Relaxed structures: Pnma PtSi(100) on Fm-3m Cu(110)

3 cells of PtSi(100) on 7 of Cu(110), with [010] along [001]; the film is strained by −0.7% and −1.0% in the plane and +1.1% along its normal. The learned potential PET-MAD placed the film on the substrate, for up to three pairs of terminations. DFT then relaxed up to 6 Å on each side of the interface, with the rest of the substrate held and the rest of the film rigid, and the same atoms of each slab alone.

The interface (70 Cu, 30 Pt and 30 Si atoms), relaxed in r2SCAN+rVV10:
130
Lattice="0 3.5694 0 -17.6675 0 0 0 0 40.32" pbc="T T F"
Cu -16.402 1.783 7.425
Cu -13.878 1.783 7.425
Cu -11.354 1.783 7.425
Cu -8.83 1.783 7.425
Cu -6.306 1.783 7.425
Cu -3.782 1.783 7.425
Cu -1.258 1.783 7.425
Cu -17.663 3.568 8.56
Cu -15.14 3.568 8.56
Cu -12.616 3.568 8.56
Cu -10.092 3.568 8.56
Cu -7.568 3.568 8.56
Cu -5.044 3.568 8.56
Cu -2.52 3.568 8.56
Cu -16.401 1.785 9.857
Cu -13.877 1.785 9.857
Cu -11.353 1.785 9.857
Cu -8.829 1.785 9.857
Cu -6.305 1.785 9.857
Cu -3.781 1.785 9.857
Cu -1.257 1.785 9.857
Cu -15.142 0 11.092
Cu -12.618 0 11.092
Cu -10.094 0 11.092
Cu -7.57 0 11.092
Cu -5.046 0 11.092
Cu -2.523 0 11.092
Cu 0.001 0 11.092
Cu -16.406 1.785 12.331
Cu -13.882 1.785 12.331
Cu -11.358 1.785 12.331
Cu -8.834 1.785 12.331
Cu -6.31 1.785 12.331
Cu -3.786 1.785 12.331
Cu -1.262 1.785 12.331
Cu -17.659 0.001 13.571
Cu -15.141 0 13.617
Cu -7.573 0 13.583
Cu -5.045 0 13.591
Cu -2.527 0 13.596
Cu -12.623 3.569 13.573
Cu -10.091 3.569 13.595
Cu -11.347 1.784 14.827
Cu -8.836 1.783 14.847
Cu -6.308 1.785 14.828
Cu -1.267 1.785 14.815
Cu -16.388 1.787 14.867
Cu -13.891 1.783 14.854
Cu -3.787 1.785 14.858
Cu 0.001 0.003 16.023
Cu -12.628 3.568 16.028
Cu -10.092 3.568 16.121
Cu -7.573 3.568 16.075
Cu -5.042 3.569 16.096
Cu -2.542 3.569 16.12
Cu -15.165 3.567 16.186
Cu -11.329 1.783 17.336
Cu -6.275 1.785 17.328
Cu -1.319 1.784 17.296
Cu -13.938 1.782 17.37
Cu -8.832 1.785 17.371
Cu -3.785 1.785 17.399
Cu -16.414 1.783 17.468
Cu -12.641 3.567 18.397
Cu -0.14 3.568 18.391
Cu -7.548 3.569 18.509
Cu -10.03 0 18.701
Cu -4.972 3.568 18.658
Cu -2.594 3.568 18.679
Cu -15.123 3.567 18.816
Si -11.773 1.782 19.721
Si -6.141 1.783 19.731
Si -17.529 1.784 19.779
Pt -3.745 1.782 20.585
Pt -9.555 1.782 20.699
Pt -15.384 1.782 20.801
Pt -1.238 3.568 20.796
Pt -13.072 3.566 20.854
Pt -7.238 3.567 20.953
Si -10.79 3.567 21.698
Si -4.908 3.567 21.692
Si -16.643 3.568 21.761
Si -1.991 1.784 22.438
Si -13.712 1.785 22.566
Si -7.876 1.782 22.585
Pt -4.207 1.786 23.544
Pt -12.361 0.001 23.588
Pt -0.616 0 23.568
Pt -15.99 1.788 23.625
Pt -10.105 1.789 23.591
Pt -6.475 3.568 23.619
Si -2.906 0.002 24.519
Si -14.675 0.003 24.556
Si -8.803 0.004 24.559
Si -17.637 1.779 25.374
Si -11.748 1.779 25.374
Si -5.859 1.779 25.374
Pt -13.088 0.005 26.341
Pt -7.199 0.005 26.341
Pt -1.31 0.005 26.341
Pt -15.351 1.786 26.407
Pt -9.462 1.786 26.407
Pt -3.572 1.786 26.407
Si -16.691 0.008 27.37
Si -10.802 0.008 27.37
Si -4.913 0.008 27.37
Si -13.788 1.792 28.254
Si -7.899 1.792 28.254
Si -2.01 1.792 28.254
Pt -12.442 0.01 29.137
Pt -6.553 0.01 29.137
Pt -0.664 0.01 29.137
Pt -16.066 1.797 29.222
Pt -10.177 1.797 29.222
Pt -4.287 1.797 29.222
Si -14.719 0.01 30.28
Si -8.829 0.01 30.28
Si -2.94 0.01 30.28
Si -17.617 1.788 31.121
Si -11.728 1.788 31.121
Si -5.839 1.788 31.121
Pt -12.995 0.003 31.974
Pt -7.106 0.003 31.974
Pt -1.217 0.003 31.974
Pt -15.37 1.787 32.092
Pt -9.481 1.787 32.092
Pt -3.592 1.787 32.092
Si -16.677 0.003 32.921
Si -10.788 0.003 32.921
Si -4.899 0.003 32.921

The strained slab of Pnma PtSi(100) alone (30 Pt and 30 Si atoms), relaxed in r2SCAN+rVV10:
60
Lattice="0 3.5694 0 -17.6675 0 0 0 0 26.88" pbc="T T F"
Si -17.623 1.73 6.85
Si -11.733 1.72 6.847
Si -5.842 1.724 6.847
Pt -13.054 3.499 7.689
Pt -7.163 3.504 7.687
Pt -1.277 3.511 7.69
Pt -15.447 1.732 7.883
Pt -9.557 1.724 7.881
Pt -3.667 1.728 7.882
Si -16.713 3.52 8.691
Si -10.822 3.512 8.689
Si -4.933 3.516 8.691
Si -13.664 1.785 9.516
Si -7.775 1.785 9.514
Si -1.886 1.781 9.516
Pt -12.314 0.029 10.592
Pt -6.426 0.025 10.592
Pt -0.536 0.017 10.594
Pt -15.936 1.815 10.705
Pt -10.046 1.831 10.704
Pt -4.158 1.823 10.705
Si -14.597 0.021 11.562
Si -8.709 0.033 11.562
Si -2.82 0.026 11.562
Si -17.597 1.772 12.443
Si -11.708 1.772 12.443
Si -5.819 1.772 12.443
Pt -13.048 3.568 13.41
Pt -7.159 3.568 13.41
Pt -1.27 3.568 13.41
Pt -15.311 1.779 13.476
Pt -9.422 1.779 13.476
Pt -3.532 1.779 13.476
Si -16.651 0.001 14.439
Si -10.762 0.001 14.439
Si -4.873 0.001 14.439
Si -13.748 1.785 15.323
Si -7.859 1.785 15.323
Si -1.97 1.785 15.323
Pt -12.402 0.003 16.206
Pt -6.513 0.003 16.206
Pt -0.624 0.003 16.206
Pt -16.026 1.79 16.291
Pt -10.137 1.79 16.291
Pt -4.247 1.79 16.291
Si -14.679 0.003 17.349
Si -8.789 0.003 17.349
Si -2.9 0.003 17.349
Si -17.577 1.781 18.19
Si -11.688 1.781 18.19
Si -5.799 1.781 18.19
Pt -12.955 3.566 19.043
Pt -7.066 3.566 19.043
Pt -1.177 3.566 19.043
Pt -15.33 1.78 19.161
Pt -9.441 1.78 19.161
Pt -3.552 1.78 19.161
Si -16.637 3.565 19.99
Si -10.748 3.565 19.99
Si -4.858 3.565 19.99
